Relaxed structures from a DFT study of Ge on Al's site at the antiphase boundary on (112) in RuAl (Pm-3m)

They can include metastable forms and reference structures, such as a clean host or a free molecule. Learned potentials proposed many of the starting structures, and made any amorphous part.

A guest at one site (Al79GeRu80), relaxed in r2SCAN:
160
Lattice="8.4377 0 0 0 10.334 0 0 -1.3438 24.4593" pbc="T T T"
Al 2.11 1.102 0.574
Al 6.328 1.102 0.574
Ru 2.109 3.686 0.576
Ru 6.328 3.686 0.576
Al 2.109 6.269 0.574
Al 6.328 6.269 0.574
Ru 2.11 8.853 0.576
Ru 6.328 8.853 0.576
Ru 0 1.969 1.792
Ru 4.219 1.969 1.793
Al 0 4.553 1.79
Al 4.219 4.553 1.79
Ru 0 7.136 1.794
Ru 4.219 7.137 1.793
Al 0 9.72 1.79
Al 4.219 9.72 1.79
Ru 2.11 0.25 3.011
Ru 6.328 0.25 3.011
Al 2.11 2.834 3.011
Al 6.328 2.834 3.011
Ru 2.109 5.418 3.011
Ru 6.328 5.418 3.011
Al 2.109 8 3.013
Al 6.329 8 3.013
Al 0 1.121 4.225
Al 4.219 1.12 4.227
Ru 0 3.702 4.226
Ru 4.219 3.702 4.226
Al 0 6.289 4.227
Al 4.219 6.288 4.227
Ru 0 8.871 4.227
Ru 4.219 8.869 4.227
Ru 2.109 1.991 5.447
Ru 6.329 1.991 5.447
Al 2.109 4.577 5.445
Al 6.329 4.577 5.445
Ru 2.11 7.159 5.449
Ru 6.328 7.159 5.449
Al 2.11 9.742 5.449
Al 6.328 9.742 5.449
Ru 0 0.285 6.657
Ru 4.219 0.279 6.659
Al 0 2.858 6.672
Al 4.219 2.857 6.669
Ru 0 5.447 6.658
Ru 4.219 5.445 6.658
Al 0 8.026 6.671
Al 4.219 8.023 6.671
Al 2.105 1.12 7.9
Al 6.332 1.12 7.9
Ru 2.108 3.715 7.87
Ru 6.33 3.715 7.87
Al 2.11 6.289 7.901
Al 6.327 6.289 7.901
Ru 2.113 8.884 7.878
Ru 6.325 8.884 7.878
Al 0 9.733 9.036
Ru 4.219 1.988 9.12
Al 0 4.588 9.053
Al 4.219 4.587 9.058
Ru 0 7.165 9.126
Ru 4.219 7.166 9.127
Al 4.219 9.752 9.062
Ru 0 1.991 9.154
Al 2.131 2.804 10.239
Al 6.307 2.804 10.239
Al 2.107 7.952 10.261
Al 6.33 7.952 10.261
Ru 2.08 0.215 10.487
Ru 6.358 0.215 10.487
Ru 2.108 5.371 10.464
Ru 6.33 5.371 10.464
Al 4.219 1.134 11.442
Al 4.219 6.304 11.45
Ge 0 1.184 11.479
Ru 0 3.747 11.542
Al 0 6.33 11.451
Ru 4.219 8.89 11.549
Ru 4.219 3.716 11.554
Ru 0 8.913 11.569
Ru 2.11 4.029 12.83
Ru 6.328 4.029 12.83
Ru 2.119 9.181 12.849
Ru 6.319 9.181 12.849
Al 2.12 1.433 12.942
Al 6.318 1.433 12.942
Al 2.111 6.606 12.942
Al 6.327 6.606 12.942
Ru 0 2.377 13.905
Ru 4.219 2.389 13.929
Ru 0 7.549 13.927
Ru 4.219 7.554 13.926
Al 4.219 -0.191 14.136
Al 0 4.968 14.13
Al 4.219 4.975 14.134
Al 0 -0.217 14.158
Ru 2.107 0.584 15.262
Ru 6.331 0.584 15.262
Al 2.107 3.161 15.327
Al 6.33 3.161 15.327
Ru 2.109 5.749 15.264
Ru 6.328 5.749 15.264
Al 2.109 8.326 15.337
Al 6.328 8.326 15.337
Al 0 1.462 16.487
Al 4.219 1.464 16.489
Ru 0 4.026 16.504
Ru 4.219 4.034 16.515
Al 0 6.624 16.49
Al 4.219 6.631 16.489
Ru 0 9.196 16.526
Ru 4.219 9.204 16.518
Al 2.111 -0.275 17.721
Al 6.327 -0.275 17.721
Ru 2.11 2.302 17.731
Ru 6.328 2.302 17.731
Al 2.107 4.89 17.717
Al 6.331 4.89 17.717
Ru 2.109 7.469 17.734
Ru 6.329 7.469 17.734
Ru 0 0.592 18.942
Ru 4.219 0.593 18.943
Al 0 3.175 18.939
Al 4.219 3.174 18.942
Ru 0 5.758 18.941
Ru 4.219 5.759 18.941
Al 0 8.339 18.949
Al 4.219 8.342 18.943
Al 2.11 1.462 20.163
Al 6.328 1.462 20.163
Ru 2.109 4.047 20.162
Ru 6.328 4.047 20.162
Al 2.109 6.628 20.164
Al 6.328 6.628 20.164
Ru 2.11 9.215 20.164
Ru 6.328 9.215 20.164
Al 0 -0.251 21.378
Al 4.219 -0.251 21.379
Ru 0 2.333 21.377
Ru 4.219 2.332 21.379
Al 0 4.916 21.378
Al 4.219 4.916 21.378
Ru 0 7.499 21.382
Ru 4.219 7.498 21.379
Ru 2.109 0.613 22.597
Ru 6.328 0.613 22.597
Al 2.109 3.196 22.6
Al 6.328 3.196 22.6
Ru 2.109 5.78 22.598
Ru 6.328 5.78 22.598
Al 2.11 8.363 22.601
Al 6.328 8.363 22.601
Ru 0 -1.104 23.814
Ru 4.219 -1.104 23.814
Al 0 1.48 23.815
Al 4.219 1.48 23.816
Ru 0 4.063 23.814
Ru 4.219 4.063 23.814
Al 0 6.646 23.817
Al 4.219 6.647 23.816

A guest at one site (Al79GeRu80), relaxed in r2SCAN:
160
Lattice="8.4377 0 0 0 10.334 0 0 -1.3438 24.4593" pbc="T T T"
Al 2.109 1.102 0.574
Al 6.328 1.102 0.573
Ru 2.109 3.686 0.575
Ru 6.328 3.686 0.576
Al 2.109 6.269 0.574
Al 6.328 6.269 0.574
Ru 2.109 8.853 0.576
Ru 6.328 8.853 0.576
Ru 0 1.966 1.792
Ru 4.219 1.966 1.792
Al 0 4.55 1.79
Al 4.219 4.55 1.79
Ru 0 7.134 1.792
Ru 4.219 7.134 1.792
Al 0 9.717 1.79
Al 4.219 9.717 1.79
Ru 2.109 0.247 3.01
Ru 6.328 0.246 3.01
Al 2.109 2.831 3.008
Al 6.328 2.829 3.011
Ru 2.109 5.413 3.01
Ru 6.328 5.413 3.01
Al 2.109 7.996 3.012
Al 6.328 7.997 3.011
Al -0.001 1.114 4.227
Al 4.22 1.114 4.227
Ru -0.001 3.695 4.227
Ru 4.219 3.695 4.227
Al 0.001 6.283 4.224
Al 4.218 6.283 4.224
Ru 0 8.864 4.226
Ru 4.218 8.864 4.226
Ru 2.109 1.987 5.441
Ru 6.328 1.983 5.448
Al 2.109 4.567 5.447
Al 6.328 4.567 5.447
Ru 6.328 7.149 5.446
Ru 2.109 7.151 5.447
Al 2.109 9.736 5.448
Al 6.328 9.732 5.446
Ru 4.224 0.27 6.659
Ru 8.432 0.27 6.659
Al 0.005 2.845 6.675
Al 4.214 2.845 6.675
Ru 0.002 5.435 6.651
Ru 4.217 5.435 6.651
Al 4.22 8.014 6.67
Al 8.437 8.014 6.67
Al 2.109 1.091 7.863
Al 6.328 1.108 7.904
Ru 2.109 3.7 7.896
Ru 6.328 3.693 7.873
Al 2.109 6.273 7.896
Al 6.328 6.275 7.894
Ru 2.109 8.869 7.876
Ru 6.328 8.871 7.876
Al 4.246 4.594 9.041
Al 8.411 4.594 9.041
Ru 0.025 1.992 9.146
Ru 4.193 1.992 9.146
Ru 0.002 7.154 9.125
Ru 4.217 7.154 9.125
Al 0.002 9.743 9.058
Al 4.217 9.743 9.058
Ge 2.109 2.781 10.256
Al 6.328 2.759 10.252
Al 2.109 7.938 10.254
Al 6.328 7.93 10.252
Ru 2.109 0.217 10.471
Ru 6.328 0.184 10.454
Ru 2.109 5.337 10.45
Ru 6.328 5.35 10.461
Al 0.003 6.283 11.449
Al 4.216 6.283 11.449
Al 4.236 1.1 11.479
Al 8.421 1.1 11.479
Ru 0.001 3.708 11.546
Ru 4.218 3.708 11.546
Ru 0.002 8.868 11.552
Ru 4.217 8.868 11.552
Ru 2.109 4.043 12.846
Ru 6.328 4.045 12.832
Ru 2.109 9.207 12.839
Ru 6.328 9.218 12.835
Al 2.109 6.625 12.938
Al 6.328 6.635 12.935
Al 2.109 1.44 12.961
Al 6.328 1.469 12.956
Ru 0.005 2.399 13.924
Ru 4.213 2.399 13.924
Ru 0.001 7.568 13.927
Ru 4.218 7.568 13.927
Al 0.001 -0.184 14.145
Al 4.218 -0.184 14.145
Al 0.001 4.986 14.132
Al 4.218 4.986 14.132
Ru 2.109 0.596 15.279
Ru 6.328 0.6 15.27
Al 2.109 3.177 15.334
Al 6.328 3.177 15.331
Ru 2.109 5.764 15.261
Ru 6.328 5.765 15.259
Al 2.109 8.342 15.333
Al 6.328 8.344 15.33
Al -0.001 1.475 16.493
Al 4.219 1.475 16.493
Ru 0 4.045 16.514
Ru 4.219 4.045 16.514
Al 0 6.64 16.489
Al 4.219 6.64 16.489
Ru -0.001 9.211 16.519
Ru 4.22 9.211 16.519
Al 2.109 -0.266 17.725
Al 6.328 -0.263 17.722
Ru 2.109 2.315 17.734
Ru 6.328 2.316 17.733
Al 2.109 4.904 17.718
Al 6.328 4.905 17.717
Ru 2.109 7.48 17.731
Ru 6.328 7.481 17.731
Ru 0 0.602 18.945
Ru 4.219 0.602 18.945
Al 0 3.184 18.943
Al 4.219 3.184 18.943
Ru 0 5.768 18.943
Ru 4.219 5.768 18.943
Al 0 8.35 18.944
Al 4.219 8.35 18.944
Al 2.109 1.47 20.164
Al 6.328 1.47 20.164
Ru 2.109 4.056 20.163
Ru 6.328 4.056 20.163
Al 2.109 6.637 20.163
Al 6.328 6.637 20.163
Ru 2.109 9.222 20.166
Ru 6.328 9.222 20.164
Al 0 -0.245 21.38
Al 4.219 -0.245 21.38
Ru 0 2.338 21.38
Ru 4.219 2.338 21.38
Al 0 4.922 21.379
Al 4.219 4.922 21.379
Ru 0 7.505 21.38
Ru 4.219 7.505 21.38
Ru 2.109 0.617 22.598
Ru 6.328 0.618 22.598
Al 2.109 3.201 22.6
Al 6.328 3.201 22.6
Ru 2.109 5.784 22.598
Ru 6.328 5.784 22.597
Al 2.109 8.367 22.601
Al 6.328 8.368 22.601
Ru 0 -1.102 23.814
Ru 4.219 -1.102 23.814
Al 0 1.482 23.816
Al 4.219 1.482 23.816
Ru 0 4.065 23.814
Ru 4.219 4.065 23.814
Al 0 6.649 23.816
Al 4.219 6.649 23.816

A guest at one site (Al79GeRu80), relaxed in r2SCAN:
160
Lattice="8.4377 0 0 0 10.334 0 0 -1.3438 24.4593" pbc="T T T"
Al 2.109 1.101 0.574
Al 6.328 1.101 0.574
Ru 2.11 3.684 0.576
Ru 6.328 3.684 0.576
Al 2.109 6.268 0.575
Al 6.328 6.268 0.575
Ru 2.109 8.852 0.576
Ru 6.328 8.852 0.576
Ru 0 1.964 1.793
Ru 4.219 1.964 1.792
Al 0 4.549 1.788
Al 4.219 4.548 1.79
Ru 0 7.131 1.794
Ru 4.219 7.131 1.793
Al 0 9.715 1.791
Al 4.219 9.715 1.79
Ru 2.109 0.243 3.011
Ru 6.329 0.243 3.011
Al 2.11 2.826 3.012
Al 6.328 2.826 3.012
Ru 2.109 5.409 3.011
Ru 6.328 5.409 3.011
Al 2.109 7.994 3.009
Al 6.329 7.994 3.009
Al 0 1.11 4.23
Al 4.219 1.106 4.226
Ru 0 3.694 4.222
Ru 4.219 3.691 4.228
Al 0 6.274 4.231
Al 4.219 6.275 4.227
Ru 0 8.858 4.228
Ru 4.219 8.856 4.225
Ru 2.116 1.976 5.447
Ru 6.322 1.976 5.447
Ru 2.108 7.143 5.439
Ru 6.33 7.143 5.439
Al 2.111 9.727 5.448
Al 6.327 9.727 5.448
Al 2.105 4.558 5.452
Al 6.333 4.558 5.452
Al 0 2.811 6.637
Ru 0 0.253 6.662
Ru 4.219 0.258 6.66
Al 4.219 2.838 6.677
Ru 0 5.416 6.683
Ru 4.219 5.416 6.654
Al 0 7.996 6.673
Al 4.219 8.002 6.668
Al 2.105 1.104 7.896
Al 6.332 1.104 7.896
Ru 2.085 3.707 7.896
Ru 6.353 3.707 7.896
Al 2.139 6.291 7.874
Al 6.299 6.291 7.874
Ru 2.106 8.865 7.878
Ru 6.332 8.865 7.878
Ru 0 1.997 9.132
Ru 4.219 1.97 9.117
Ge 0 4.558 9.052
Al 4.219 4.56 9.054
Ru 0 7.099 9.127
Ru 4.219 7.139 9.128
Al 0 9.725 9.058
Al 4.219 9.726 9.057
Al 2.135 2.728 10.276
Al 6.302 2.728 10.276
Al 2.104 7.917 10.252
Al 6.334 7.917 10.252
Ru 2.108 0.17 10.456
Ru 6.33 0.17 10.456
Ru 2.094 5.334 10.451
Ru 6.344 5.334 10.451
Al 4.219 6.265 11.445
Al 0 1.111 11.454
Al 4.219 1.101 11.451
Ru 0 3.706 11.526
Al 0 6.295 11.486
Ru 0 8.864 11.549
Ru 4.219 3.697 11.551
Ru 4.219 8.855 11.552
Ru 2.105 4.06 12.834
Ru 6.333 4.06 12.834
Ru 2.109 9.225 12.836
Ru 6.328 9.225 12.836
Al 2.112 1.476 12.943
Al 6.326 1.476 12.943
Al 2.117 6.645 12.945
Al 6.32 6.645 12.945
Ru 0 2.415 13.918
Ru 4.219 2.413 13.932
Ru 0 7.578 13.932
Ru 4.219 7.58 13.934
Al 0 -0.169 14.138
Al 4.219 -0.169 14.139
Al 0 4.997 14.14
Al 4.219 4.997 14.137
Ru 2.109 0.611 15.266
Ru 6.329 0.611 15.266
Al 2.108 3.189 15.331
Al 6.33 3.189 15.331
Ru 2.109 5.777 15.268
Ru 6.328 5.777 15.268
Al 2.109 8.356 15.334
Al 6.329 8.356 15.334
Al 0 1.486 16.49
Al 4.219 1.484 16.492
Ru 0 4.055 16.517
Ru 4.219 4.054 16.515
Al 0 6.651 16.493
Al 4.219 6.651 16.493
Ru 0 9.223 16.516
Ru 4.219 9.222 16.517
Al 2.11 -0.254 17.719
Al 6.328 -0.254 17.719
Ru 2.109 2.324 17.733
Ru 6.329 2.324 17.733
Al 2.11 4.913 17.72
Al 6.328 4.913 17.72
Ru 2.11 7.491 17.734
Ru 6.328 7.491 17.734
Ru 0 0.609 18.943
Ru 4.219 0.609 18.944
Al 0 3.191 18.944
Al 4.219 3.191 18.943
Ru 0 5.776 18.944
Ru 4.219 5.776 18.944
Al 0 8.358 18.944
Al 4.219 8.358 18.944
Ru 2.109 -1.105 20.164
Ru 6.328 -1.105 20.164
Al 2.109 1.476 20.164
Al 6.328 1.476 20.164
Ru 2.11 4.062 20.164
Ru 6.328 4.062 20.164
Al 2.109 6.643 20.164
Al 6.328 6.643 20.164
Al 0 -0.241 21.379
Al 4.219 -0.241 21.38
Ru 0 2.342 21.38
Ru 4.219 2.343 21.38
Al 0 4.926 21.379
Al 4.219 4.927 21.38
Ru 0 7.509 21.38
Ru 4.219 7.51 21.38
Ru 2.109 0.62 22.598
Ru 6.328 0.62 22.598
Al 2.109 3.203 22.601
Al 6.328 3.203 22.601
Ru 2.109 5.787 22.598
Ru 6.329 5.787 22.598
Al 2.109 8.37 22.6
Al 6.328 8.37 22.6
Ru 0 -1.101 23.815
Ru 4.219 -1.101 23.814
Al 0 1.483 23.816
Al 4.219 1.483 23.816
Ru 0 4.066 23.814
Ru 4.219 4.066 23.815
Al 0 6.65 23.817
Al 4.219 6.65 23.816

A guest at one site (Al79GeRu80), relaxed in r2SCAN:
160
Lattice="8.4377 0 0 0 10.334 0 0 -1.3438 24.4593" pbc="T T T"
Al 2.104 1.107 0.575
Al 6.333 1.107 0.575
Ru 2.086 3.696 0.591
Ru 6.352 3.696 0.591
Al 2.14 6.294 0.557
Al 6.298 6.294 0.557
Ru 2.107 8.858 0.578
Ru 6.331 8.858 0.578
Ru 0 1.992 1.794
Ru 4.219 1.963 1.784
Ge 0 4.548 1.79
Al 4.219 4.547 1.79
Ru 0 7.102 1.792
Ru 4.219 7.131 1.802
Al 0 9.715 1.79
Al 4.219 9.714 1.79
Ru 2.107 0.235 3.009
Ru 6.33 0.235 3.009
Al 2.14 2.798 3.029
Al 6.298 2.798 3.029
Ru 2.086 5.397 2.996
Ru 6.352 5.397 2.996
Al 2.104 7.985 3.01
Al 6.333 7.985 3.01
Al 0 1.114 4.223
Al 4.219 1.108 4.226
Ru 0 3.699 4.197
Ru 4.219 3.697 4.23
Al 4.219 6.27 4.221
Ru 0 8.863 4.224
Ru 4.219 8.854 4.224
Al 0 6.3 4.261
Al 2.105 4.559 5.442
Al 6.333 4.559 5.442
Ru 2.117 7.141 5.447
Ru 6.321 7.141 5.447
Al 2.111 9.725 5.446
Al 6.326 9.725 5.446
Ru 2.108 1.973 5.453
Ru 6.33 1.973 5.453
Ru 0 0.258 6.655
Ru 4.219 0.26 6.657
Al 0 2.838 6.665
Al 4.219 2.836 6.671
Ru 0 5.421 6.661
Ru 4.219 5.425 6.655
Al 0 8.001 6.669
Al 4.219 8.005 6.673
Al 2.109 1.097 7.9
Al 6.329 1.097 7.9
Ru 2.109 3.695 7.873
Ru 6.328 3.695 7.873
Al 2.11 6.266 7.898
Al 6.327 6.266 7.898
Ru 2.109 8.861 7.873
Ru 6.329 8.861 7.873
Ru 0 1.971 9.123
Ru 4.219 1.971 9.125
Al 0 4.558 9.06
Al 4.219 4.56 9.057
Ru 0 7.137 9.124
Ru 4.219 7.138 9.126
Al 0 9.727 9.056
Al 4.219 9.727 9.057
Al 2.109 2.752 10.25
Al 6.328 2.752 10.25
Al 2.109 7.919 10.251
Al 6.329 7.919 10.251
Ru 2.109 0.17 10.457
Ru 6.329 0.17 10.457
Ru 2.11 5.337 10.458
Ru 6.328 5.337 10.458
Al 0 1.102 11.45
Al 4.219 1.101 11.451
Al 0 6.269 11.451
Al 4.219 6.268 11.452
Ru 0 3.69 11.554
Ru 4.219 3.689 11.554
Ru 0 8.857 11.554
Ru 4.219 8.856 11.554
Ru 2.109 4.061 12.837
Ru 6.328 4.061 12.837
Ru 2.11 9.228 12.837
Ru 6.328 9.228 12.837
Al 2.109 1.482 12.94
Al 6.328 1.482 12.94
Al 2.109 6.649 12.94
Al 6.328 6.649 12.94
Ru 0 2.414 13.934
Ru 4.219 2.414 13.934
Ru 0 7.58 13.934
Ru 4.219 7.58 13.934
Al 0 -0.168 14.14
Al 4.219 -0.168 14.14
Al 0 4.999 14.139
Al 4.219 4.999 14.14
Ru 2.109 0.613 15.266
Ru 6.328 0.613 15.266
Al 2.11 3.191 15.334
Al 6.328 3.191 15.334
Ru 2.109 5.78 15.266
Ru 6.329 5.78 15.266
Al 2.11 8.358 15.333
Al 6.328 8.358 15.333
Al 0 1.484 16.493
Al 4.219 1.485 16.493
Ru 0 4.056 16.517
Ru 4.219 4.056 16.518
Al 0 6.651 16.494
Al 4.219 6.652 16.493
Ru 0 9.222 16.517
Ru 4.219 9.223 16.517
Al 2.109 -0.253 17.72
Al 6.329 -0.253 17.72
Ru 2.11 2.325 17.734
Ru 6.328 2.325 17.734
Al 2.109 4.914 17.72
Al 6.328 4.914 17.72
Ru 2.109 7.492 17.734
Ru 6.328 7.492 17.734
Ru 0 0.61 18.945
Ru 4.219 0.61 18.943
Al 0 3.193 18.942
Al 4.219 3.192 18.945
Ru 0 5.776 18.946
Ru 4.219 5.776 18.944
Al 0 8.359 18.945
Al 4.219 8.359 18.945
Ru 2.109 -1.104 20.164
Ru 6.329 -1.104 20.164
Al 2.111 1.477 20.164
Al 6.327 1.477 20.164
Ru 2.109 4.062 20.165
Ru 6.328 4.062 20.165
Al 2.109 6.645 20.162
Al 6.329 6.645 20.162
Al 0 -0.24 21.382
Al 4.219 -0.243 21.378
Ru 0 2.346 21.375
Ru 4.219 2.344 21.382
Al 0 4.925 21.386
Al 4.219 4.927 21.38
Ru 0 7.51 21.382
Ru 4.219 7.508 21.38
Ru 2.116 0.62 22.597
Ru 6.321 0.62 22.597
Al 2.104 3.203 22.605
Al 6.333 3.203 22.605
Ru 2.108 5.788 22.592
Ru 6.33 5.788 22.592
Al 2.111 8.37 22.601
Al 6.327 8.37 22.601
Ru 0 -1.108 23.816
Ru 4.219 -1.1 23.816
Al 0 1.457 23.782
Al 4.219 1.486 23.822
Ru 0 4.055 23.843
Ru 4.219 4.058 23.811
Al 0 6.643 23.819
Al 4.219 6.649 23.818

A guest at one site (Al79GeRu80), relaxed in r2SCAN:
160
Lattice="8.4377 0 0 0 10.334 0 0 -1.3438 24.4593" pbc="T T T"
Ge 2.109 1.101 0.574
Al 6.328 1.101 0.574
Ru 2.109 3.656 0.576
Ru 6.328 3.685 0.585
Al 2.109 6.268 0.574
Al 6.328 6.268 0.574
Ru 2.109 8.88 0.577
Ru 6.328 8.851 0.567
Ru 0.024 1.952 1.778
Ru 4.195 1.952 1.778
Al 0.005 4.541 1.789
Al 4.214 4.541 1.789
Ru 0.002 7.124 1.791
Ru 4.217 7.124 1.791
Al 4.249 9.688 1.808
Al 8.407 9.688 1.808
Ru 6.328 0.249 3.014
Ru 2.109 0.251 2.982
Al 2.109 2.85 3.045
Al 6.328 2.82 3.005
Ru 2.109 5.415 3.009
Ru 6.328 5.407 3.009
Al 2.109 7.998 3.008
Al 6.328 7.992 3.01
Al 0.005 1.107 4.222
Al 4.214 1.107 4.222
Ru 4.226 3.688 4.227
Ru 8.43 3.688 4.227
Al 4.22 6.274 4.227
Al 8.436 6.274 4.227
Ru 0.002 8.855 4.232
Ru 4.217 8.855 4.232
Ru 6.328 1.973 5.445
Al 2.109 4.557 5.444
Al 6.328 4.56 5.448
Ru 2.109 7.141 5.445
Ru 6.328 7.142 5.447
Al 2.109 9.727 5.44
Al 6.328 9.725 5.446
Ru 2.109 1.97 5.452
Ru 0 0.259 6.656
Ru 4.219 0.259 6.656
Al 4.22 2.836 6.671
Al 8.437 2.836 6.671
Ru 0 5.425 6.657
Ru 4.218 5.425 6.657
Al 0 8.001 6.673
Al 4.218 8.001 6.673
Al 2.109 1.097 7.9
Al 6.328 1.099 7.898
Ru 2.109 3.694 7.873
Ru 6.328 3.695 7.874
Al 2.109 6.266 7.897
Al 6.328 6.266 7.898
Ru 2.109 8.862 7.872
Ru 6.328 8.862 7.874
Ru 0 1.971 9.125
Ru 4.219 1.971 9.125
Al 0 4.56 9.057
Al 4.218 4.56 9.057
Ru 0 7.137 9.125
Ru 4.219 7.137 9.125
Al 0 9.727 9.057
Al 4.219 9.727 9.057
Al 2.109 2.752 10.251
Al 6.328 2.751 10.251
Al 2.109 7.919 10.25
Al 6.328 7.918 10.251
Ru 2.109 0.17 10.458
Ru 6.328 0.17 10.457
Ru 2.109 5.337 10.457
Ru 6.328 5.337 10.457
Al 0 1.102 11.451
Al 4.219 1.102 11.451
Al 0 6.269 11.451
Al 4.219 6.269 11.451
Ru 0 3.689 11.554
Ru 4.219 3.689 11.554
Ru 0 8.856 11.553
Ru 4.219 8.856 11.553
Ru 2.109 4.061 12.838
Ru 6.328 4.061 12.837
Ru 2.109 9.228 12.838
Ru 6.328 9.229 12.837
Al 2.109 1.482 12.939
Al 6.328 1.482 12.94
Al 2.109 6.649 12.94
Al 6.328 6.649 12.94
Ru 0 2.414 13.934
Ru 4.219 2.414 13.934
Ru 0 7.581 13.933
Ru 4.219 7.581 13.933
Al 0 -0.168 14.14
Al 4.219 -0.168 14.14
Al 0 4.999 14.139
Al 4.219 4.999 14.139
Ru 2.109 0.614 15.266
Ru 6.328 0.613 15.267
Al 2.109 3.191 15.334
Al 6.328 3.191 15.334
Ru 2.109 5.78 15.267
Ru 6.328 5.78 15.266
Al 2.109 8.358 15.334
Al 6.328 8.358 15.333
Al 0 1.485 16.494
Al 4.219 1.485 16.494
Ru 0 4.056 16.517
Ru 4.219 4.056 16.517
Al 0 6.652 16.493
Al 4.219 6.652 16.493
Ru 0 9.223 16.517
Ru 4.219 9.223 16.517
Al 2.109 -0.252 17.717
Al 6.328 -0.252 17.72
Ru 2.109 2.324 17.735
Ru 6.328 2.325 17.734
Al 2.109 4.914 17.721
Al 6.328 4.915 17.72
Ru 2.109 7.492 17.735
Ru 6.328 7.492 17.733
Ru 0 0.609 18.945
Ru 4.219 0.609 18.945
Al 0.001 3.194 18.942
Al 4.218 3.194 18.942
Ru 0 5.778 18.944
Ru 4.218 5.778 18.944
Al 4.22 8.359 18.944
Al 8.437 8.359 18.944
Ru 2.109 -1.101 20.16
Ru 6.328 -1.104 20.166
Al 2.109 1.475 20.17
Al 6.328 1.477 20.165
Ru 2.109 4.062 20.166
Ru 6.328 4.061 20.164
Al 2.109 6.645 20.167
Al 6.328 6.641 20.162
Al 0.005 -0.241 21.384
Al 4.214 -0.241 21.384
Ru 0.002 2.343 21.375
Ru 4.217 2.343 21.375
Al 4.221 4.926 21.38
Al 8.436 4.926 21.38
Ru 4.226 7.51 21.38
Ru 8.431 7.51 21.38
Ru 2.109 0.61 22.626
Ru 6.328 0.612 22.594
Al 2.109 3.196 22.604
Al 6.328 3.202 22.602
Ru 2.109 5.78 22.6
Ru 6.328 5.788 22.6
Al 2.109 8.345 22.566
Al 6.328 8.374 22.607
Ru 0.024 -1.09 23.829
Ru 4.195 -1.09 23.829
Al 4.249 1.509 23.799
Al 8.408 1.509 23.799
Ru 0.002 4.072 23.816
Ru 4.217 4.072 23.816
Al 0.005 6.656 23.817
Al 4.214 6.656 23.817
